Relaxed structures from a DFT study of CHCHCHCHCH adsorbed on Rh(111) precovered with 4.0 CO per nm²

They can include metastable forms and reference structures, such as a clean host or a free molecule. Learned potentials proposed many of the starting structures, and made any amorphous part.

A slab (C9H5O4Rh64), relaxed in rev-vdW-DF2 with the first 32 atoms held:
82
Lattice="10.7803 0 0 -5.3901 9.336 0 0 0 22.5" pbc="T T F"
Rh 0 1.556 6
Rh 2.695 1.556 6
Rh 5.39 1.556 6
Rh 8.085 1.556 6
Rh -1.347 3.89 6
Rh 1.347 3.89 6
Rh 4.043 3.89 6
Rh 6.738 3.89 6
Rh -2.695 6.224 6
Rh 0 6.224 6
Rh 2.695 6.224 6
Rh 5.39 6.224 6
Rh -4.043 8.558 6
Rh -1.348 8.558 6
Rh 1.348 8.558 6
Rh 4.043 8.558 6
Rh 1.347 0.778 8.2
Rh 4.043 0.778 8.2
Rh 6.738 0.778 8.2
Rh 9.433 0.778 8.2
Rh 0 3.112 8.2
Rh 2.695 3.112 8.2
Rh 5.39 3.112 8.2
Rh 8.085 3.112 8.2
Rh -1.347 5.446 8.2
Rh 1.347 5.446 8.2
Rh 4.043 5.446 8.2
Rh 6.738 5.446 8.2
Rh -2.695 7.78 8.2
Rh 0 7.78 8.2
Rh 2.695 7.78 8.2
Rh 5.39 7.78 8.2
Rh 0.006 0.001 10.372
Rh 5.382 0.003 10.374
Rh 8.078 0.009 10.371
Rh -1.344 2.332 10.366
Rh 1.344 2.329 10.369
Rh 4.046 2.333 10.355
Rh 6.72 2.336 10.383
Rh -2.696 4.679 10.375
Rh -0.008 4.674 10.371
Rh 2.693 4.678 10.356
Rh 5.39 4.678 10.366
Rh -4.031 7.008 10.371
Rh -1.36 7.007 10.376
Rh 1.354 7 10.355
Rh 4.038 7.005 10.356
Rh -2.7 9.335 10.377
Rh 5.356 1.536 12.53
Rh 0.005 1.561 12.499
Rh 2.693 6.232 12.499
Rh 2.667 1.61 12.606
Rh 1.354 3.889 12.599
Rh 4.022 3.91 12.586
Rh 0.035 6.24 12.585
Rh -2.68 6.298 12.562
Rh 5.368 6.254 12.582
Rh 1.346 8.537 12.598
Rh 4.037 8.568 12.6
Rh 8.071 1.583 12.66
Rh -1.361 3.888 12.657
Rh 6.741 3.908 12.66
Rh -4.122 8.589 12.671
Rh -1.329 8.539 12.779
C 0.035 4.676 13.989
C 5.354 4.705 13.983
C 2.691 9.325 13.995
C 3.921 0.717 14.112
C 8.058 3.164 14.112
C -2.233 7.377 14.23
C 2.628 1.004 14.668
H 4.798 1.156 14.652
C -3.509 7.92 14.667
C -3.802 9.317 14.743
H -1.616 6.822 14.953
H 0.66 0.269 15.246
O 0.097 4.758 15.174
O 5.265 4.779 15.168
H 6.582 7.239 15.184
O 2.686 9.226 15.18
H 2.515 1.858 15.348
O 8.062 3.154 15.292

A slab (C9H5O4Rh64), relaxed in rev-vdW-DF2 with the first 32 atoms held:
82
Lattice="10.7803 0 0 -5.3901 9.336 0 0 0 22.5" pbc="T T F"
Rh 0 1.556 6
Rh 2.695 1.556 6
Rh 5.39 1.556 6
Rh 8.085 1.556 6
Rh -1.347 3.89 6
Rh 1.347 3.89 6
Rh 4.043 3.89 6
Rh 6.738 3.89 6
Rh -2.695 6.224 6
Rh 0 6.224 6
Rh 2.695 6.224 6
Rh 5.39 6.224 6
Rh -4.043 8.558 6
Rh -1.348 8.558 6
Rh 1.348 8.558 6
Rh 4.043 8.558 6
Rh 1.347 0.778 8.2
Rh 4.043 0.778 8.2
Rh 6.738 0.778 8.2
Rh 9.433 0.778 8.2
Rh 0 3.112 8.2
Rh 2.695 3.112 8.2
Rh 5.39 3.112 8.2
Rh 8.085 3.112 8.2
Rh -1.347 5.446 8.2
Rh 1.347 5.446 8.2
Rh 4.043 5.446 8.2
Rh 6.738 5.446 8.2
Rh -2.695 7.78 8.2
Rh 0 7.78 8.2
Rh 2.695 7.78 8.2
Rh 5.39 7.78 8.2
Rh 4.039 7.007 10.345
Rh 0.006 0.002 10.377
Rh 2.69 -0.001 10.377
Rh 5.379 -0.001 10.373
Rh 8.078 0.007 10.372
Rh -1.342 2.335 10.363
Rh 1.347 2.327 10.364
Rh 4.039 2.334 10.356
Rh 6.713 2.333 10.369
Rh -2.699 4.679 10.367
Rh -0.018 4.668 10.392
Rh 2.686 4.677 10.363
Rh 5.39 4.678 10.368
Rh -4.033 7.008 10.375
Rh -1.363 7.011 10.364
Rh 1.341 7 10.365
Rh 5.375 1.548 12.528
Rh 0 1.595 12.503
Rh 2.668 1.613 12.606
Rh 8.067 1.582 12.585
Rh 1.352 3.893 12.601
Rh 4.044 3.897 12.59
Rh 6.747 3.903 12.588
Rh 0.024 6.237 12.591
Rh 2.69 6.229 12.585
Rh -2.653 6.279 12.564
Rh 5.367 6.264 12.579
Rh 1.347 8.561 12.606
Rh 4.046 8.556 12.594
Rh -1.377 3.888 12.685
Rh -4.115 8.591 12.668
Rh -1.327 8.543 12.769
C 5.385 4.685 13.935
C 8.085 0.019 13.951
C 1.4 5.454 13.991
C 3.918 0.72 14.103
C -2.207 7.376 14.223
C -1.592 3.776 14.51
H 4.796 1.163 14.637
C 2.626 0.994 14.667
C -3.492 7.903 14.656
C -3.796 9.299 14.739
H -1.569 6.858 14.957
O 8.098 0.039 15.143
O 5.404 4.712 15.129
H 0.664 0.24 15.244
O 1.362 5.457 15.179
H 6.603 7.215 15.168
H 2.51 1.844 15.352
O -1.703 3.73 15.659

A slab (C9H5O4Rh64), relaxed in rev-vdW-DF2 with the first 32 atoms held:
82
Lattice="10.7803 0 0 -5.3901 9.336 0 0 0 22.5" pbc="T T F"
Rh 0 1.556 6
Rh 2.695 1.556 6
Rh 5.39 1.556 6
Rh 8.085 1.556 6
Rh -1.347 3.89 6
Rh 1.347 3.89 6
Rh 4.043 3.89 6
Rh 6.738 3.89 6
Rh -2.695 6.224 6
Rh 0 6.224 6
Rh 2.695 6.224 6
Rh 5.39 6.224 6
Rh -4.043 8.558 6
Rh -1.348 8.558 6
Rh 1.348 8.558 6
Rh 4.043 8.558 6
Rh 1.347 0.778 8.2
Rh 4.043 0.778 8.2
Rh 6.738 0.778 8.2
Rh 9.433 0.778 8.2
Rh 0 3.112 8.2
Rh 2.695 3.112 8.2
Rh 5.39 3.112 8.2
Rh 8.085 3.112 8.2
Rh -1.347 5.446 8.2
Rh 1.347 5.446 8.2
Rh 4.043 5.446 8.2
Rh 6.738 5.446 8.2
Rh -2.695 7.78 8.2
Rh 0 7.78 8.2
Rh 2.695 7.78 8.2
Rh 5.39 7.78 8.2
Rh -0.007 4.671 10.341
Rh 2.685 0 10.366
Rh 5.399 0.005 10.379
Rh 8.09 0.005 10.365
Rh 10.77 -0.001 10.373
Rh 1.353 2.334 10.367
Rh 4.069 2.328 10.373
Rh 6.729 2.339 10.38
Rh 9.412 2.339 10.356
Rh 2.706 4.67 10.365
Rh 5.388 4.675 10.373
Rh 8.081 4.667 10.378
Rh -1.353 7.01 10.365
Rh 1.344 7.014 10.364
Rh 4.04 7.004 10.357
Rh 6.735 6.996 10.364
Rh -1.277 3.874 12.506
Rh 1.321 8.545 12.54
Rh 2.704 1.538 12.597
Rh 0.019 1.604 12.591
Rh 5.348 1.55 12.646
Rh 1.327 3.926 12.595
Rh 4.033 3.875 12.587
Rh -0.015 6.22 12.583
Rh 2.698 6.252 12.581
Rh 5.397 6.26 12.591
Rh -4.096 8.591 12.598
Rh -1.371 8.556 12.582
Rh 3.987 8.579 12.647
Rh 8.142 1.609 12.717
Rh 6.759 3.893 12.676
Rh -2.712 6.223 12.674
C 2.707 4.68 13.945
C 1.355 0.795 13.988
C -1.332 7.005 13.991
C 6.682 5.579 14.073
C 8.431 0.207 14.192
C 7.278 2.679 14.232
C 1.719 9.023 14.564
C 5.972 0.579 14.738
C 6.055 2.002 14.654
H 9.188 0.374 14.981
H 7.902 3.169 14.996
O 2.716 4.696 15.136
H 5.09 0.151 15.222
O 1.325 0.802 15.177
H 5.315 2.577 15.227
O -1.214 7.087 15.173
H 1.675 8.1 15.161
O 6.578 5.578 15.253

A slab (C9H5O4Rh64), relaxed in rev-vdW-DF2 with the first 32 atoms held:
82
Lattice="10.7803 0 0 -5.3901 9.336 0 0 0 22.5" pbc="T T F"
Rh 0 1.556 6
Rh 2.695 1.556 6
Rh 5.39 1.556 6
Rh 8.085 1.556 6
Rh -1.347 3.89 6
Rh 1.347 3.89 6
Rh 4.043 3.89 6
Rh 6.738 3.89 6
Rh -2.695 6.224 6
Rh 0 6.224 6
Rh 2.695 6.224 6
Rh 5.39 6.224 6
Rh -4.043 8.558 6
Rh -1.348 8.558 6
Rh 1.348 8.558 6
Rh 4.043 8.558 6
Rh 1.347 0.778 8.2
Rh 4.043 0.778 8.2
Rh 6.738 0.778 8.2
Rh 9.433 0.778 8.2
Rh 0 3.112 8.2
Rh 2.695 3.112 8.2
Rh 5.39 3.112 8.2
Rh 8.085 3.112 8.2
Rh -1.347 5.446 8.2
Rh 1.347 5.446 8.2
Rh 4.043 5.446 8.2
Rh 6.738 5.446 8.2
Rh -2.695 7.78 8.2
Rh 0 7.78 8.2
Rh 2.695 7.78 8.2
Rh 5.39 7.78 8.2
Rh 1.34 6.999 10.347
Rh 5.378 0.002 10.373
Rh 8.083 0.009 10.367
Rh -1.343 2.336 10.367
Rh 1.349 2.335 10.38
Rh 4.031 2.334 10.356
Rh 6.724 2.331 10.365
Rh -0.007 4.677 10.367
Rh 2.689 4.672 10.363
Rh 5.391 4.686 10.358
Rh 8.078 4.669 10.363
Rh -4.032 7.009 10.387
Rh -1.345 7.002 10.373
Rh 4.047 7.002 10.354
Rh -5.383 9.335 10.377
Rh -2.703 9.333 10.376
Rh 5.386 1.587 12.539
Rh 0.032 6.275 12.515
Rh 5.365 6.256 12.513
Rh -0.009 1.597 12.57
Rh 2.692 1.566 12.598
Rh 8.048 1.555 12.582
Rh 4.061 3.905 12.576
Rh 6.726 3.903 12.582
Rh 2.691 6.223 12.594
Rh 1.351 8.524 12.596
Rh 4.05 8.55 12.593
Rh -1.352 3.902 12.684
Rh 1.329 3.904 12.654
Rh -2.679 6.251 12.653
Rh -4.109 8.585 12.682
Rh -1.323 8.538 12.758
C 8.085 0.005 13.95
C 8.033 4.585 14.036
C 2.734 4.687 13.991
C 3.949 0.712 14.099
C -0.047 3.089 14.069
C -2.148 7.41 14.254
H 4.836 1.158 14.62
C 2.661 0.997 14.664
C -3.442 7.913 14.682
C -3.762 9.304 14.753
H -1.497 6.918 14.991
O 8.09 0.017 15.141
O -0.006 2.956 15.246
O 7.907 4.588 15.217
O 2.829 4.691 15.176
H -4.112 7.214 15.199
H 0.701 0.252 15.261
H 2.539 1.866 15.323

A slab (C9H5O4Rh64), relaxed in rev-vdW-DF2 with the first 32 atoms held:
82
Lattice="10.7803 0 0 -5.3901 9.336 0 0 0 22.5" pbc="T T F"
Rh 0 1.556 6
Rh 2.695 1.556 6
Rh 5.39 1.556 6
Rh 8.085 1.556 6
Rh -1.347 3.89 6
Rh 1.347 3.89 6
Rh 4.043 3.89 6
Rh 6.738 3.89 6
Rh -2.695 6.224 6
Rh 0 6.224 6
Rh 2.695 6.224 6
Rh 5.39 6.224 6
Rh -4.043 8.558 6
Rh -1.348 8.558 6
Rh 1.348 8.558 6
Rh 4.043 8.558 6
Rh 1.347 0.778 8.2
Rh 4.043 0.778 8.2
Rh 6.738 0.778 8.2
Rh 9.433 0.778 8.2
Rh 0 3.112 8.2
Rh 2.695 3.112 8.2
Rh 5.39 3.112 8.2
Rh 8.085 3.112 8.2
Rh -1.347 5.446 8.2
Rh 1.347 5.446 8.2
Rh 4.043 5.446 8.2
Rh 6.738 5.446 8.2
Rh -2.695 7.78 8.2
Rh 0 7.78 8.2
Rh 2.695 7.78 8.2
Rh 5.39 7.78 8.2
Rh 2.688 0 10.367
Rh 5.39 0.002 10.393
Rh 8.086 0.003 10.367
Rh 10.775 0.001 10.356
Rh 1.349 2.336 10.362
Rh 4.072 2.313 10.37
Rh 6.735 2.337 10.368
Rh 9.427 2.333 10.376
Rh -0.002 4.673 10.359
Rh 2.711 4.677 10.357
Rh 5.386 4.67 10.374
Rh 8.079 4.669 10.356
Rh -4.035 7.009 10.355
Rh -1.354 7.007 10.366
Rh 1.344 7.028 10.352
Rh 4.042 7.008 10.379
Rh 0.01 1.582 12.576
Rh 2.696 1.588 12.581
Rh 5.363 1.559 12.618
Rh -1.331 3.906 12.571
Rh 1.349 3.909 12.603
Rh 4.023 3.889 12.591
Rh 6.763 3.876 12.616
Rh -2.738 6.187 12.586
Rh 0.019 6.232 12.58
Rh 2.674 6.227 12.589
Rh 5.392 6.241 12.609
Rh 1.33 8.544 12.557
Rh -4.12 8.56 12.59
Rh 4.005 8.614 12.644
Rh 8.11 1.598 12.711
Rh -1.393 8.548 12.681
C 2.551 0.1 13.973
C 0.037 3.137 13.979
C 4.013 5.428 13.98
C -1.329 6.878 13.972
C 8.484 0.248 14.202
C 7.212 2.689 14.207
C 6.025 1.951 14.639
C 1.796 9.014 14.585
C 6.023 0.524 14.762
H 9.222 0.498 14.985
H 7.835 3.198 14.962
H 5.157 0.068 15.25
O 2.504 0.15 15.161
H 5.252 2.487 15.207
O -0.031 3.11 15.165
O 4.019 5.436 15.169
O -1.315 6.804 15.159
H 1.787 8.082 15.169
